Relaxed structures: Fddd RuAl2(001) on I-42m Cu2WS4(001)

5 cells of RuAl2(001) on 3 of Cu2WS4(001), with [010] along [110]; the film is strained by −2.5% and −4.1% in the plane and +1.6% along its normal. The learned potential PET-MAD placed the film on the substrate, for up to three pairs of terminations. DFT then relaxed up to 6 Å on each side of the interface, with the rest of the substrate held and the rest of the film rigid, and the same atoms of each slab alone.

The interface (110 Al, 24 Cu, 55 Ru, 48 S and 12 W atoms), relaxed in r2SCAN+rVV10:
249
Lattice="5.3975 5.3975 0 -10.7949 5.3975 0 0 0 56" pbc="T T F"
S 1.407 1.408 6.891
S -6.807 3.987 6.892
S -1.409 3.987 6.892
S 3.988 3.987 6.892
S -3.991 6.806 6.891
S 1.407 6.806 6.891
W -2.7 2.698 8.179
Cu 0 2.694 8.194
W 2.698 2.698 8.179
Cu -8.098 5.398 8.191
Cu -2.701 5.398 8.191
Cu 2.697 5.398 8.191
Cu -5.397 8.092 8.194
W -2.7 8.096 8.179
Cu 0 8.092 8.194
S -1.416 1.41 9.477
S -3.988 3.984 9.477
S 1.409 3.984 9.477
S -6.813 6.808 9.477
S -1.416 6.808 9.477
S -3.988 9.381 9.477
S 1.288 1.288 12.009
S -6.685 4.109 12.009
S -1.288 4.109 12.009
S 4.109 4.109 12.009
S -4.109 6.686 12.009
S 1.288 6.686 12.009
W 0 0 13.298
Cu -5.397 2.699 13.298
Cu 0 2.699 13.298
Cu -8.096 5.397 13.298
W -5.397 5.397 13.298
Cu -2.699 5.397 13.298
W 0 5.397 13.298
Cu 2.699 5.398 13.298
Cu -5.397 8.096 13.298
S -1.288 1.288 14.587
S -4.109 4.109 14.587
S 1.288 4.109 14.587
S -6.685 6.686 14.587
S -1.288 6.686 14.587
S -4.109 9.507 14.587
S 1.411 1.411 17.061
S -6.808 3.987 17.061
S -1.411 3.987 17.061
S 3.987 3.987 17.061
S -3.987 6.808 17.061
S 1.411 6.808 17.061
Cu -5.397 2.699 18.35
W -2.699 2.699 18.35
Cu 0 2.699 18.35
W 2.699 2.699 18.35
Cu -8.096 5.397 18.35
Cu -2.699 5.397 18.35
Cu 2.699 5.398 18.35
Cu -5.397 8.096 18.35
W -2.699 8.096 18.35
S -1.411 1.411 19.639
S -3.987 3.987 19.639
S 1.411 3.987 19.639
S -6.808 6.808 19.639
S -1.411 6.808 19.639
S -3.987 9.384 19.639
S -1.446 4.075 21.874
S -9.448 6.623 21.871
S 1.287 6.809 21.869
S -6.631 9.438 21.881
S -6.586 4.176 22.546
S -4.152 6.589 22.599
Cu -0.1 2.619 22.989
W 0.056 5.308 22.992
Cu 2.754 5.475 23.001
W -5.378 10.773 23.175
Cu -8.114 5.549 23.375
Cu -5.558 8.115 23.396
Cu -2.604 5.202 23.502
Cu 0.109 7.97 23.456
W -5.472 5.467 24.05
S 1.421 3.952 24.119
S -1.315 1.293 24.49
S -0.986 6.358 24.708
S -4.168 9.563 24.669
S -3.905 3.823 24.799
S -7.109 7.095 24.762
Al 0.263 3.352 26.801
Ru -4.771 4.781 26.841
Al 2.111 5.078 26.794
Ru -1.495 1.51 26.936
Al -4.039 2.166 26.9
Al -2.183 4.006 26.9
Al -7.29 5.433 26.881
Al -2.99 6.584 26.919
Al -5.424 7.251 26.86
Ru -7.908 7.937 26.925
Al -1.161 8.36 26.92
Al -6.22 9.81 26.938
Ru -0.492 5.874 26.983
Al -9.774 6.233 26.963
Ru -3.724 9.104 26.967
Al 1.541 2.953 29.121
Al -3.504 4.375 29.137
Al 0.831 5.436 29.128
Al -6.741 7.602 29.14
Ru 0.11 8.001 29.148
Al -0.284 1.128 29.175
Al -2.762 1.889 29.161
Ru -0.974 3.664 29.163
Ru 3.333 4.736 29.157
Al -6.004 5.116 29.156
Ru -8.522 5.819 29.169
Al -1.686 6.204 29.172
Ru -4.222 6.9 29.158
Al -2.432 8.689 29.176
Al -4.931 9.445 29.175
Al -0.601 2.424 31.392
Ru -3.138 3.126 31.384
Al -5.668 3.829 31.389
Ru 1.182 4.205 31.383
Al -8.157 4.585 31.396
Al -1.349 4.905 31.392
Al -3.839 5.655 31.384
Al 2.966 5.985 31.388
Ru -6.373 6.364 31.386
Al 0.481 6.734 31.376
Al -8.909 7.076 31.38
Ru -2.054 7.444 31.386
Al -4.59 8.143 31.395
Al -7.079 8.895 31.381
Ru -5.294 10.68 31.39
Ru 0.642 2.046 33.615
Al -1.888 2.751 33.614
Al -4.379 3.499 33.617
Al 2.43 3.83 33.614
Ru -6.914 4.205 33.615
Al -0.061 4.578 33.617
Al -9.445 4.91 33.614
Ru -2.596 5.285 33.615
Al 4.257 5.658 33.617
Al -5.127 5.989 33.614
Ru 1.722 6.364 33.615
Al -7.618 6.737 33.617
Al -0.809 7.069 33.614
Al -3.3 7.817 33.617
Ru -5.835 8.523 33.615
Ru -1.515 1.505 35.843
Al -4.048 2.211 35.845
Al 0.27 3.29 35.845
Al -2.22 4.039 35.842
Ru -4.753 4.744 35.843
Al 2.098 5.119 35.842
Al -7.286 5.449 35.845
Ru -0.435 5.823 35.843
Al -9.777 6.198 35.842
Al -2.968 6.529 35.845
Al -5.459 7.278 35.842
Ru -7.992 7.982 35.843
Al -1.141 8.357 35.842
Ru -3.674 9.062 35.843
Al -6.207 9.767 35.845
Al -0.269 1.131 38.071
Al -2.76 1.879 38.074
Al 1.558 2.959 38.074
Ru -0.977 3.666 38.073
Al -3.507 4.37 38.071
Ru 3.341 4.745 38.073
Al -5.998 5.118 38.074
Al 0.81 5.449 38.071
Ru -8.534 5.824 38.073
Al -1.68 6.197 38.074
Ru -4.216 6.904 38.073
Al -6.746 7.608 38.071
Ru 0.102 7.984 38.073
Al -2.428 8.688 38.071
Al -4.919 9.436 38.074
Al -0.601 2.42 40.299
Ru -3.134 3.124 40.3
Al -5.667 3.83 40.302
Ru 1.184 4.204 40.3
Al -8.158 4.579 40.299
Al -1.349 4.909 40.302
Al -3.84 5.658 40.299
Al 2.969 5.989 40.302
Ru -6.372 6.363 40.3
Al 0.478 6.738 40.299
Al -8.905 7.068 40.302
Ru -2.054 7.442 40.3
Al -4.588 8.148 40.302
Al -7.078 8.897 40.299
Ru -5.293 10.681 40.3
Ru 0.642 2.046 42.53
Al -1.888 2.751 42.528
Al -4.379 3.499 42.531
Al 2.43 3.83 42.528
Ru -6.914 4.205 42.53
Al -0.061 4.578 42.531
Al -9.445 4.91 42.528
Ru -2.596 5.285 42.53
Al 4.257 5.658 42.531
Al -5.127 5.989 42.528
Ru 1.722 6.364 42.53
Al -7.618 6.737 42.531
Al -0.809 7.069 42.528
Al -3.3 7.817 42.531
Ru -5.835 8.523 42.53
Ru -1.517 1.505 44.718
Ru -4.755 4.743 44.718
Ru -0.437 5.823 44.718
Ru -7.994 7.982 44.718
Ru -3.676 9.061 44.718
Al -4.045 2.208 44.757
Al 0.273 3.288 44.757
Al -2.225 4.041 44.754
Al 2.093 5.12 44.754
Al -7.284 5.447 44.757
Al -9.782 6.2 44.754
Al -2.966 6.526 44.757
Al -5.464 7.279 44.754
Al -1.146 8.359 44.754
Al -6.204 9.765 44.757
Ru -0.976 3.662 46.91
Ru 3.342 4.742 46.91
Ru -8.533 5.821 46.91
Ru -4.215 6.901 46.91
Ru 0.103 7.98 46.91
Al -0.277 1.14 46.992
Al -2.756 1.867 46.995
Al 1.562 2.947 46.995
Al -3.516 4.379 46.992
Al -5.995 5.106 46.995
Al 0.802 5.458 46.992
Al -1.677 6.185 46.995
Al -6.754 7.617 46.992
Al -2.436 8.697 46.992
Al -4.915 9.424 46.995
Ru -3.136 3.122 49.085
Ru 1.182 4.202 49.085
Ru -6.375 6.361 49.085
Ru -2.057 7.44 49.085
Ru -5.295 10.679 49.085
Al -0.626 2.433 49.322
Al -5.651 3.813 49.322
Al -8.183 4.592 49.322
Al -1.333 4.892 49.322
Al -3.865 5.672 49.322
Al 2.985 5.972 49.322
Al 0.453 6.751 49.322
Al -8.89 7.051 49.322
Al -4.572 8.131 49.322
Al -7.103 8.91 49.322

The strained slab of Fddd RuAl2(001) alone (110 Al and 55 Ru atoms), relaxed in r2SCAN+rVV10:
165
Lattice="5.3975 5.3975 0 -10.7949 5.3975 0 0 0 35.84" pbc="T T F"
Al -4.078 2.234 6.681
Al 0.24 3.313 6.681
Al -2.228 4.01 6.68
Al 2.09 5.09 6.68
Al -7.316 5.472 6.68
Al -9.784 6.169 6.68
Al -2.998 6.552 6.68
Al -5.466 7.249 6.68
Al -1.148 8.328 6.68
Al -6.237 9.79 6.68
Ru -1.534 1.503 6.843
Ru -4.772 4.741 6.843
Ru -0.454 5.821 6.843
Ru -8.011 7.98 6.843
Ru -3.693 9.059 6.843
Al -0.279 1.122 8.978
Al -2.788 1.884 8.979
Al 1.53 2.964 8.979
Ru -0.994 3.662 9.021
Al -3.517 4.36 8.978
Ru 3.324 4.742 9.021
Al -6.026 5.122 8.979
Al 0.801 5.44 8.978
Ru -8.55 5.821 9.021
Al -1.709 6.202 8.979
Ru -4.232 6.901 9.021
Al -6.756 7.599 8.978
Ru 0.086 7.98 9.021
Al -2.438 8.678 8.978
Al -4.947 9.441 8.978
Al -0.617 2.419 11.222
Ru -3.152 3.123 11.244
Al -5.687 3.826 11.224
Ru 1.165 4.202 11.244
Al -8.173 4.578 11.222
Al -1.369 4.905 11.224
Al -3.855 5.657 11.222
Al 2.949 5.985 11.224
Ru -6.391 6.361 11.244
Al 0.463 6.737 11.222
Al -8.925 7.064 11.224
Ru -2.073 7.441 11.244
Al -4.607 8.144 11.224
Al -7.094 8.896 11.222
Ru -5.311 10.679 11.244
Ru 0.625 2.044 13.463
Al -1.905 2.748 13.461
Al -4.396 3.497 13.465
Al 2.413 3.828 13.461
Ru -6.932 4.203 13.463
Al -0.078 4.576 13.465
Al -9.462 4.907 13.461
Ru -2.614 5.283 13.463
Al 4.239 5.656 13.465
Al -5.144 5.987 13.461
Ru 1.704 6.362 13.463
Al -7.635 6.735 13.465
Al -0.826 7.066 13.461
Al -3.317 7.815 13.465
Ru -5.852 8.521 13.463
Ru -1.532 1.503 15.691
Al -4.065 2.209 15.693
Al 0.253 3.288 15.693
Al -2.238 4.037 15.69
Ru -4.77 4.742 15.691
Al 2.08 5.117 15.69
Al -7.303 5.447 15.693
Ru -0.452 5.821 15.691
Al -9.794 6.196 15.69
Al -2.985 6.527 15.693
Al -5.476 7.276 15.69
Ru -8.009 7.98 15.691
Al -1.158 8.355 15.69
Ru -3.691 9.059 15.691
Al -6.224 9.765 15.693
Al -0.286 1.129 17.919
Al -2.777 1.877 17.922
Al 1.541 2.957 17.922
Ru -0.994 3.663 17.92
Al -3.525 4.368 17.919
Ru 3.324 4.743 17.92
Al -6.016 5.116 17.922
Al 0.793 5.447 17.919
Ru -8.551 5.822 17.92
Al -1.698 6.195 17.922
Ru -4.233 6.902 17.92
Al -6.763 7.606 17.919
Ru 0.085 7.981 17.92
Al -2.445 8.686 17.919
Al -4.936 9.434 17.922
Al -0.618 2.418 20.147
Ru -3.151 3.122 20.148
Ru 1.167 4.202 20.148
Al -8.175 4.577 20.147
Al -3.857 5.656 20.147
Ru -6.39 6.361 20.148
Al 0.461 6.736 20.147
Ru -2.072 7.44 20.148
Al -7.095 8.895 20.147
Ru -5.31 10.679 20.148
Al -5.684 3.828 20.15
Al -1.366 4.907 20.15
Al 2.952 5.987 20.15
Al -8.923 7.066 20.15
Al -4.605 8.146 20.15
Ru 0.625 2.044 22.378
Al -1.905 2.748 22.376
Al -4.396 3.497 22.379
Al 2.413 3.828 22.376
Ru -6.932 4.203 22.378
Al -0.078 4.576 22.379
Al -9.462 4.907 22.376
Ru -2.614 5.283 22.378
Al 4.239 5.656 22.379
Al -5.144 5.987 22.376
Ru 1.704 6.362 22.378
Al -7.635 6.735 22.379
Al -0.826 7.066 22.376
Al -3.317 7.815 22.379
Ru -5.852 8.521 22.378
Ru -1.534 1.503 24.566
Al -4.063 2.206 24.605
Al 0.255 3.286 24.605
Al -2.243 4.039 24.602
Ru -4.772 4.741 24.566
Al 2.075 5.118 24.602
Al -7.301 5.445 24.605
Ru -0.454 5.821 24.566
Al -9.799 6.198 24.602
Al -2.983 6.524 24.605
Al -5.481 7.277 24.602
Ru -8.011 7.98 24.566
Al -1.163 8.357 24.602
Ru -3.693 9.059 24.566
Al -6.222 9.762 24.605
Al -0.294 1.138 26.839
Al -2.773 1.865 26.843
Al 1.544 2.945 26.843
Ru -0.994 3.66 26.758
Al -3.533 4.377 26.839
Ru 3.324 4.74 26.758
Al -6.012 5.104 26.843
Al 0.785 5.456 26.839
Ru -8.55 5.819 26.758
Al -1.694 6.183 26.843
Ru -4.232 6.899 26.758
Al -6.771 7.615 26.839
Ru 0.086 7.978 26.758
Al -2.454 8.695 26.839
Al -4.932 9.422 26.843
Ru -3.154 3.12 28.933
Ru 1.164 4.2 28.933
Ru -6.392 6.359 28.933
Ru -2.074 7.438 28.933
Ru -5.313 10.677 28.933
Al -0.644 2.431 29.169
Al -5.669 3.811 29.17
Al -8.2 4.59 29.169
Al -1.351 4.89 29.17
Al -3.882 5.67 29.169
Al 2.967 5.97 29.17
Al 0.436 6.749 29.169
Al -8.907 7.049 29.17
Al -4.589 8.129 29.17
Al -7.121 8.908 29.169
